Relaxed structures from a DFT study of interstitial F in amorphous Ga-Zn oxide (Ga:Zn = 1:1)

They can include metastable forms and reference structures, such as a clean host or a free molecule. Learned potentials proposed many of the starting structures, and made any amorphous part.

A periodic cell (FGa36O90Zn36, charge -1), relaxed in r2SCAN:
163
Lattice="12.613 0 0 0 12.613 0 0 0 12.613" pbc="T T T"
O 10.03 0.786 0.045
O 4.401 5.857 0.014
O 4.413 8.783 0.141
Zn 5.68 7.313 0.419
O 8.283 11.058 0.353
O 12.59 7.429 0.576
O 6.355 1.16 0.769
Zn 6.676 3.091 0.799
O 6.984 8.656 0.983
O 2.517 10.473 1.028
Zn 9.078 5.117 1.094
Zn 3.835 2.132 1.245
O 0.787 3.123 1.192
O 11.097 5.094 1.346
Zn 8.942 8.407 1.333
O 3.864 0.165 1.358
Zn 0.253 1.292 1.522
Zn 9.288 1.826 1.52
O 8.344 3.452 1.587
Ga 3.484 9.099 1.72
Ga 12.118 10.989 1.718
Ga 4.409 5.248 1.767
O 5.19 3.568 1.993
Ga 5.577 0.061 2.071
O 5.723 6.455 2.244
Ga 8.674 11.403 2.206
O 11.154 1.976 2.315
O 8.789 6.658 2.34
Ga 0.516 7.832 2.28
O 0.653 12.293 2.303
O 2.735 5.221 2.366
O 10.56 11.639 2.417
Ga 11.567 3.737 2.532
O 6.711 11.339 2.534
Zn 2.477 11.813 2.494
Ga 1.887 3.679 2.591
O 2.309 7.98 2.608
O 12.436 9.492 2.794
O 8.622 0.565 2.898
O 2.84 2.174 2.929
Zn 6.568 9.432 2.865
O 8.772 9.613 2.883
O 4.665 9.288 3.133
Ga 7.178 6.668 3.332
Zn 10.488 6.263 3.393
O 12.4 6.663 3.517
Zn 10.567 0.574 3.599
O 5.333 0.938 3.713
O 0.433 3.903 3.704
Zn 5.97 3.644 3.772
O 10.369 4.309 3.88
Zn 7.244 0.787 4.211
O 2.996 11.237 4.242
O 7.114 8.206 4.388
Ga 3.833 1.797 4.466
O 7.023 5.245 4.473
Zn 2.526 7.708 4.5
Zn 8.64 3.987 4.612
Ga 9.047 8.937 4.611
Ga 12.39 9.99 4.603
Ga 0.596 5.483 4.7
O 7.338 2.634 4.818
Ga 4.28 10.09 4.751
O 9.783 7.249 4.903
O 4.547 3.415 5.146
O 10.629 9.96 5.055
O 2.256 5.965 5.197
O 0.133 11.7 5.167
O 10.43 1.522 5.35
O 0.906 8.792 5.411
O 2.588 1.188 5.585
Zn 11.11 3.37 5.668
Zn 1.986 12.028 5.668
O 5.705 10.591 5.759
O 3.589 8.719 5.872
O 7.773 12.499 5.876
Zn 3.406 4.746 6.111
O 12.285 4.825 6.138
Zn 11.969 0.363 6.292
Zn 6.491 5.752 6.29
Zn 6.709 8.89 6.301
O 8.473 9.626 6.289
Zn 6.131 2.663 6.395
O 9.49 4.53 6.41
Ga 9.536 6.395 6.486
Ga 9.151 0.855 6.584
Ga 10.037 10.415 6.736
Ga 1.971 9.241 6.812
Ga 6.184 12.057 6.751
O 5.293 1.066 6.908
O 7.873 6.848 7.064
O 0.112 1.809 7.174
O 4.673 5.902 7.25
Zn 2.084 1.912 7.267
O 10.329 12.176 7.276
O 6.684 4.16 7.433
O 2.094 10.952 7.381
O 2.466 3.777 7.475
O 10.938 6.768 7.695
Zn 4.198 7.795 7.752
O 8.51 1.934 7.861
Ga 12.063 5.295 7.867
Zn 8.553 3.869 7.961
O 5.981 8.534 8.045
O 10.992 9.791 8.14
O 2.246 8.042 8.151
O 2.943 0.696 8.611
Ga 5.275 4.721 8.614
O 5.845 11.851 8.573
Ga 4.772 0.93 8.748
O 11.218 3.924 8.732
Zn 7.332 7.356 8.878
Ga 10.839 8.164 8.902
Zn 12.274 2.119 8.972
O 4.85 2.958 9.036
O 0.866 5.732 8.958
Ga 2.044 4.263 9.145
Zn 11.142 11.649 9.138
Ga 2.066 11.773 9.058
Zn 5.925 10.098 9.307
Ga 1.225 7.459 9.555
O 9.151 7.826 9.636
F 4.132 9.351 9.623
O 0.327 12.089 9.559
Zn 8.847 1.662 9.7
O 6.416 5.769 9.69
O 10.762 1.212 9.892
O 1.163 2.918 10.039
O 8.777 3.84 10.039
O 3.513 4.849 10.136
O 12.263 8.258 10.084
Ga 10.615 4.222 10.433
O 9.888 11.087 10.48
O 4.809 1.064 10.68
O 7.032 9.42 10.747
Zn 8.953 9.477 10.743
O 2.481 11.089 10.827
O 7.827 0.546 10.861
Ga 4.454 2.967 10.867
Ga 7.298 4.709 10.902
O 2.321 7.495 11.013
O 11.025 5.869 11.141
Zn 3.176 9.216 11.313
Zn 9.4 6.888 11.38
Zn 0.674 11.755 11.481
Ga 11.344 1.497 11.62
O 6.127 3.484 11.589
Ga 2.893 5.851 11.622
Ga 6.2 0.459 11.673
O 11.484 3.306 11.748
Ga 9.116 12.13 11.728
Ga 1.24 3.044 11.926
O 1.248 5.022 11.993
Zn 11.837 8.812 11.987
O 0.46 1.062 12.12
O 5.516 11.403 12.108
O 3.161 2.868 12.203
O 8.048 5.792 12.168
O 9.884 8.52 12.302
Ga 6.674 10.05 12.443
Zn 3.582 11.61 12.394
Ga 12.223 5.7 12.581
O 12.209 10.604 12.552

A periodic cell (FGa36O90Zn36, charge -1), relaxed in HSE06:
163
Lattice="12.613 0 0 0 12.613 0 0 0 12.613" pbc="T T T"
O 10.051 0.786 0.04
O 4.39 5.865 0.008
O 4.352 8.778 0.161
Zn 5.636 7.348 0.432
O 8.304 11.072 0.359
O 12.585 7.418 0.587
O 6.346 1.169 0.771
Zn 6.676 3.097 0.797
O 6.963 8.681 0.977
Zn 9.081 5.111 1.088
O 2.507 10.49 1.056
Zn 3.842 2.132 1.246
O 0.801 3.116 1.179
O 11.103 5.087 1.341
Zn 8.918 8.402 1.327
O 3.871 0.168 1.372
Zn 0.241 1.293 1.507
Zn 9.296 1.818 1.515
O 8.353 3.443 1.565
Ga 3.453 9.108 1.743
Ga 12.123 10.987 1.73
Ga 4.407 5.253 1.753
O 5.192 3.582 1.987
Ga 5.582 0.067 2.073
O 5.715 6.463 2.238
Ga 8.684 11.403 2.213
O 11.157 1.984 2.318
O 8.778 6.655 2.335
Ga 0.504 7.83 2.288
O 0.641 12.302 2.306
O 2.742 5.216 2.36
O 10.564 11.635 2.424
Ga 11.56 3.741 2.529
O 6.72 11.352 2.532
Zn 2.467 11.833 2.507
Ga 1.883 3.685 2.578
O 2.289 7.984 2.626
O 12.439 9.492 2.805
O 8.632 0.562 2.9
O 2.842 2.191 2.928
Zn 6.554 9.448 2.86
O 8.776 9.613 2.878
O 4.651 9.302 3.138
Ga 7.168 6.677 3.324
Zn 10.476 6.262 3.394
O 12.388 6.664 3.523
Zn 10.573 0.579 3.595
O 5.334 0.947 3.709
O 0.428 3.912 3.684
Zn 5.952 3.653 3.773
O 10.355 4.306 3.869
Zn 7.25 0.797 4.209
O 2.986 11.233 4.249
O 7.108 8.214 4.372
Ga 3.829 1.801 4.457
O 7.007 5.259 4.463
Zn 2.507 7.709 4.52
Zn 8.616 4.009 4.608
Ga 9.043 8.935 4.6
Ga 12.393 9.987 4.612
Ga 0.587 5.478 4.693
O 7.326 2.644 4.809
Ga 4.269 10.094 4.756
O 9.765 7.246 4.898
O 4.537 3.415 5.144
O 10.636 9.935 5.059
O 2.243 5.954 5.188
O 0.129 11.693 5.179
O 10.433 1.516 5.361
O 0.904 8.798 5.432
O 2.612 1.179 5.59
Zn 11.075 3.387 5.642
Zn 1.982 12.028 5.673
O 5.689 10.609 5.76
O 3.583 8.726 5.877
O 7.762 12.514 5.883
Zn 3.394 4.747 6.121
O 12.28 4.814 6.128
Zn 11.959 0.359 6.301
Zn 6.493 5.748 6.293
Zn 6.706 8.923 6.29
O 8.471 9.639 6.264
Zn 6.112 2.667 6.381
O 9.479 4.535 6.402
Ga 9.534 6.396 6.48
Ga 9.152 0.845 6.589
Ga 10.037 10.404 6.727
Ga 1.974 9.248 6.823
Ga 6.179 12.066 6.756
O 5.301 1.071 6.932
O 7.877 6.842 7.058
O 0.15 1.756 7.207
Zn 2.109 1.9 7.274
O 4.674 5.897 7.254
O 10.322 12.16 7.27
O 6.678 4.154 7.429
O 2.099 10.952 7.395
O 2.466 3.771 7.483
O 10.937 6.761 7.683
Zn 4.199 7.79 7.753
O 8.53 1.925 7.865
Ga 12.065 5.292 7.853
Zn 8.543 3.855 7.95
O 5.987 8.535 8.032
O 10.971 9.778 8.135
O 2.243 8.049 8.156
O 2.955 0.682 8.633
Ga 5.279 4.721 8.614
O 5.848 11.846 8.571
O 11.223 3.932 8.729
Ga 4.778 0.923 8.759
O 0.868 5.73 8.934
Zn 7.334 7.352 8.862
Ga 10.84 8.152 8.891
Zn 12.272 2.139 8.97
O 4.842 2.97 9.042
Ga 2.048 4.265 9.147
Zn 11.147 11.63 9.134
Ga 2.068 11.767 9.072
Zn 5.924 10.091 9.303
Ga 1.216 7.45 9.544
O 9.156 7.825 9.626
F 4.155 9.303 9.641
O 0.332 12.031 9.578
Zn 8.858 1.661 9.706
O 6.428 5.761 9.681
O 10.774 1.212 9.891
O 1.164 2.93 10.046
O 8.785 3.84 10.029
O 3.506 4.861 10.132
O 12.256 8.247 10.072
Ga 10.619 4.221 10.428
O 9.895 11.088 10.485
O 4.847 1.077 10.675
O 7.048 9.455 10.748
Zn 8.966 9.474 10.735
O 2.501 11.081 10.838
O 7.842 0.547 10.878
Ga 4.472 2.97 10.868
Ga 7.312 4.709 10.893
O 2.295 7.485 11.008
O 11.04 5.86 11.138
Zn 3.157 9.199 11.306
Zn 9.423 6.888 11.364
Zn 0.685 11.737 11.495
Ga 11.356 1.5 11.611
O 6.136 3.5 11.585
Ga 2.887 5.852 11.615
Ga 6.214 0.46 11.682
O 11.475 3.304 11.74
Ga 9.136 12.134 11.73
Ga 1.261 3.042 11.924
O 1.252 5.018 11.999
Zn 11.834 8.802 11.994
O 0.463 1.058 12.113
O 8.084 5.777 12.146
O 5.53 11.411 12.133
O 3.176 2.861 12.193
O 9.877 8.516 12.301
Ga 6.715 10.082 12.441
Zn 3.595 11.588 12.422
Ga 12.229 5.692 12.58
O 12.221 10.588 12.572
